Relaxed structures from a DFT study of H2 adsorbed on dried amorphous SiO2, with strained, exposed Si and 1.4 free OH per nm²

They can include metastable forms and reference structures, such as a clean host or a free molecule. Learned potentials proposed many of the starting structures, and made any amorphous part.

A slab (H10O58Si29), relaxed in r2SCAN+rVV10 with the first 34 atoms held:
97
Lattice="12.0481 0 0 -0.1842 12.0409 0 0 0 27" pbc="T T F"
H 6.495 8.504 5
H 1.397 2.37 5.221
H 5.891 4.253 5.189
H 11.44 11.547 5.236
O 0.269 11.591 5.618
O 0.771 2.226 5.933
O 8.161 3.645 6.092
H 10.633 4.226 6.212
Si 6.606 3.958 6.436
Si 6.571 8.685 6.449
Si 0.771 0.764 6.654
O 7.192 10.182 6.744
H 2.94 4.14 6.884
Si 9.444 3.98 7.027
O 5.941 2.668 7.147
O 7.549 7.546 7.092
O 5.076 8.57 7.086
O 2.237 0.405 7.21
O 6.488 5.182 7.481
O 9.145 0.083 7.704
O 11.695 0.874 7.784
O 9.067 5.368 7.81
O 3.884 10.753 7.875
O 9.703 2.679 7.951
Si 7.654 6.183 7.968
Si 7.948 10.878 8
Si 3.326 0.06 8.346
Si 10.2 1.178 8.301
Si 4.285 9.267 8.312
O 8.806 9.659 8.647
O 2.967 8.441 8.835
O 6.863 11.426 9.101
O 5.329 9.28 9.562
O 2.308 11.819 9.685
Si 2.981 4.295 8.355
O 3.073 5.887 8.522
Si 5.341 2.504 8.634
O 4.484 1.141 8.651
O 4.337 3.697 9.006
O 1.748 3.643 9.207
O 6.597 2.637 9.643
O 7.392 6.404 9.552
Si 2.865 7.04 9.605
O 10.461 1.074 9.87
O 1.41 6.794 10.278
Si 9.112 9.527 10.276
O 9.171 3.243 10.543
O 4.1 7.122 10.666
O 10.528 10.166 10.723
Si 7.069 11.622 10.682
Si 7.734 2.517 10.759
Si 1.374 3.323 10.767
O 9.016 7.996 10.784
O 8.115 0.937 10.872
Si 10.459 2.297 10.92
O 11.814 3.156 10.879
Si 7.74 7.008 11.011
Si 5.051 8.42 10.956
O 7.957 10.339 11.085
Si 2.03 0.294 11.162
O 2.098 1.933 11.226
O 6.458 7.874 11.525
O 0.312 11.915 11.496
O 5.79 11.921 11.643
O 1.785 4.626 11.682
Si 1.207 6.166 11.765
O 4.314 9.387 12.012
Si 11.337 10.76 12.008
O 8.07 5.896 12.142
O 7.213 2.98 12.189
O 10.219 1.593 12.336
O 11.74 6.113 12.345
O 2.824 11.636 12.255
O 0.223 9.558 12.562
O 1.941 7.309 12.687
Si 3.606 10.434 13.025
O 10.25 11.328 13.135
Si 9.323 0.519 13.219
Si 6.256 0.077 13.278
O 7.689 11.707 13.321
Si 1.197 8.578 13.42
Si 7.527 2.651 13.75
Si 8.255 5.689 13.762
H 0.219 2.131 13.899
Si 11.408 6.348 13.946
O 2.468 9.559 13.869
O 4.852 11.168 13.865
O 6.251 1.576 13.98
O 9.798 6.14 14.103
O 8.814 1.745 14.233
H 0.849 2.324 14.247
O 7.844 4.17 14.277
O 0.082 7.784 14.364
H 7.27 7.574 14.462
O 7.232 6.625 14.593
H 11.802 4.372 14.918
O 0.119 5.258 14.873

A slab (H10O58Si29), relaxed in r2SCAN+rVV10 with the first 34 atoms held:
97
Lattice="12.0481 0 0 -0.1842 12.0409 0 0 0 27" pbc="T T F"
H 6.495 8.504 5
H 1.397 2.37 5.221
H 5.891 4.253 5.189
H 11.44 11.547 5.236
O 0.269 11.591 5.618
O 0.771 2.226 5.933
O 8.161 3.645 6.092
H 10.633 4.226 6.212
Si 6.606 3.958 6.436
Si 6.571 8.685 6.449
Si 0.771 0.764 6.654
O 7.192 10.182 6.744
H 2.94 4.14 6.884
Si 9.444 3.98 7.027
O 5.941 2.668 7.147
O 7.549 7.546 7.092
O 5.076 8.57 7.086
O 2.237 0.405 7.21
O 6.488 5.182 7.481
O 9.145 0.083 7.704
O 11.695 0.874 7.784
O 9.067 5.368 7.81
O 3.884 10.753 7.875
O 9.703 2.679 7.951
Si 7.654 6.183 7.968
Si 7.948 10.878 8
Si 3.326 0.06 8.346
Si 10.2 1.178 8.301
Si 4.285 9.267 8.312
O 8.806 9.659 8.647
O 2.967 8.441 8.835
O 6.863 11.426 9.101
O 5.329 9.28 9.562
O 2.308 11.819 9.685
Si 2.982 4.294 8.355
O 3.07 5.886 8.521
Si 5.342 2.505 8.634
O 4.484 1.142 8.651
O 4.339 3.699 9.007
O 1.75 3.639 9.205
O 6.598 2.636 9.643
O 7.391 6.404 9.551
Si 2.863 7.04 9.604
O 10.462 1.074 9.869
O 1.409 6.794 10.279
Si 9.112 9.526 10.275
O 9.173 3.242 10.542
O 4.1 7.121 10.663
O 10.528 10.164 10.723
Si 7.07 11.622 10.682
Si 7.737 2.516 10.758
Si 1.375 3.321 10.764
O 9.015 7.995 10.783
O 8.117 0.936 10.869
Si 10.461 2.296 10.921
O 11.815 3.157 10.876
Si 7.739 7.007 11.011
Si 5.051 8.419 10.955
O 7.957 10.338 11.085
Si 2.03 0.292 11.162
O 2.096 1.932 11.229
O 6.457 7.873 11.525
O 0.313 11.912 11.495
O 5.791 11.922 11.641
O 1.789 4.625 11.678
Si 1.211 6.164 11.766
O 4.314 9.386 12.012
Si 11.337 10.758 12.007
O 8.071 5.895 12.14
O 7.216 2.979 12.187
O 10.221 1.594 12.336
O 2.825 11.635 12.254
O 11.745 6.108 12.351
O 0.222 9.556 12.561
H 4.821 4.894 12.749
O 1.944 7.308 12.686
Si 3.608 10.433 13.023
O 10.249 11.326 13.134
Si 9.325 0.521 13.218
Si 6.257 0.078 13.276
H 5.012 5.314 13.334
O 7.69 11.709 13.318
Si 1.199 8.577 13.418
Si 7.527 2.651 13.748
Si 8.253 5.689 13.759
Si 11.405 6.348 13.948
O 2.469 9.559 13.868
O 4.855 11.167 13.863
O 6.25 1.576 13.979
O 9.795 6.145 14.103
O 8.813 1.746 14.233
O 7.846 4.17 14.277
O 0.086 7.781 14.364
H 7.276 7.575 14.468
O 7.229 6.625 14.591
O 0.103 5.254 14.884
H 11.723 4.404 15.005

A slab (H10O58Si29), relaxed in r2SCAN+rVV10 with the first 34 atoms held:
97
Lattice="12.0481 0 0 -0.1842 12.0409 0 0 0 27" pbc="T T F"
H 6.495 8.504 5
H 1.397 2.37 5.221
H 5.891 4.253 5.189
H 11.44 11.547 5.236
O 0.269 11.591 5.618
O 0.771 2.226 5.933
O 8.161 3.645 6.092
H 10.633 4.226 6.212
Si 6.606 3.958 6.436
Si 6.571 8.685 6.449
Si 0.771 0.764 6.654
O 7.192 10.182 6.744
H 2.94 4.14 6.884
Si 9.444 3.98 7.027
O 5.941 2.668 7.147
O 7.549 7.546 7.092
O 5.076 8.57 7.086
O 2.237 0.405 7.21
O 6.488 5.182 7.481
O 9.145 0.083 7.704
O 11.695 0.874 7.784
O 9.067 5.368 7.81
O 3.884 10.753 7.875
O 9.703 2.679 7.951
Si 7.654 6.183 7.968
Si 7.948 10.878 8
Si 3.326 0.06 8.346
Si 10.2 1.178 8.301
Si 4.285 9.267 8.312
O 8.806 9.659 8.647
O 2.967 8.441 8.835
O 6.863 11.426 9.101
O 5.329 9.28 9.562
O 2.308 11.819 9.685
Si 2.979 4.295 8.356
O 3.069 5.887 8.527
Si 5.341 2.506 8.634
O 4.485 1.142 8.652
O 4.336 3.698 9.004
O 1.747 3.641 9.207
O 6.592 2.644 9.65
O 7.392 6.403 9.552
Si 2.859 7.043 9.607
O 10.467 1.076 9.869
O 1.403 6.799 10.28
Si 9.11 9.527 10.277
O 9.174 3.245 10.537
O 4.092 7.129 10.67
O 10.525 10.166 10.728
Si 7.071 11.623 10.681
Si 7.74 2.515 10.755
Si 1.374 3.324 10.766
O 9.013 7.996 10.785
O 8.121 0.936 10.854
Si 10.46 2.298 10.92
O 11.814 3.158 10.881
Si 7.738 7.006 11.012
Si 5.051 8.422 10.956
O 7.953 10.337 11.085
Si 2.031 0.294 11.162
O 2.096 1.934 11.229
O 6.455 7.869 11.526
O 0.314 11.914 11.497
O 5.795 11.93 11.644
O 1.782 4.63 11.679
Si 1.204 6.168 11.767
O 4.319 9.393 12.013
Si 11.339 10.76 12.009
O 8.073 5.895 12.143
O 7.234 2.964 12.195
H 4.738 5.076 12.232
O 10.213 1.598 12.336
H 5.148 4.458 12.277
O 2.826 11.639 12.255
O 11.74 6.115 12.354
O 0.224 9.557 12.562
O 1.943 7.308 12.688
Si 3.61 10.438 13.025
O 10.257 11.33 13.141
Si 9.333 0.522 13.227
Si 6.261 0.083 13.278
O 7.695 11.715 13.316
Si 1.201 8.579 13.421
Si 7.54 2.647 13.759
Si 8.253 5.691 13.763
O 2.471 9.561 13.868
O 4.857 11.173 13.864
O 6.258 1.578 13.989
Si 11.404 6.353 13.952
O 9.793 6.15 14.108
O 8.824 1.742 14.251
O 7.85 4.169 14.28
O 0.088 7.785 14.367
H 7.275 7.574 14.477
O 7.226 6.623 14.593
O 0.101 5.257 14.886
H 11.717 4.41 15.012
